Relaxed crystal structures

BCl3 (P63/m), relaxed in optB86b-vdW:
{"group": "P6_3/m", "cell": {"a": 6.025, "c": 6.398}, "sites": [["B", "2c", "1/3", "2/3", 0.25], ["Cl", "6h", 0.0519, 0.3685, 0.25]]}

BF3 (Cmcm), relaxed in optB86b-vdW:
{"group": "Cmcm", "cell": {"a": 8.175, "b": 4.99, "c": 5.355}, "sites": [["B", "4c", 0, 0.7994, 0.25], ["F", "4c", 0, 0.0676, 0.25], ["F", "8g", 0.1402, 0.6686, 0.25]]}

BF3 (P3121), relaxed in optB86b-vdW:
{"group": "P3_121", "cell": {"a": 4.654, "c": 8.596}, "sites": [["B", "3a", 0.6399, 0, "1/3"], ["F", "3a", 0.9233, 0, "1/3"], ["F", "6c", 0.6141, 0.2331, 0.256]]}

BHF2 (P3121), relaxed in optB86b-vdW:
{"group": "P3_121", "cell": {"a": 4.473, "c": 8.852}, "sites": [["B", "3a", 0.6495, 0, "1/3"], ["H", "3a", 0.916, 0, "1/3"], ["F", "6c", 0.6155, 0.2429, 0.2614]]}

BF3 (P3121), relaxed in r2SCAN+D4:
{"group": "P3_121", "cell": {"a": 4.605, "c": 8.366}, "sites": [["B", "3a", 0.6257, 0, "1/3"], ["F", "3a", 0.9094, 0, "1/3"], ["F", "6c", 0.599, 0.233, 0.2543]]}
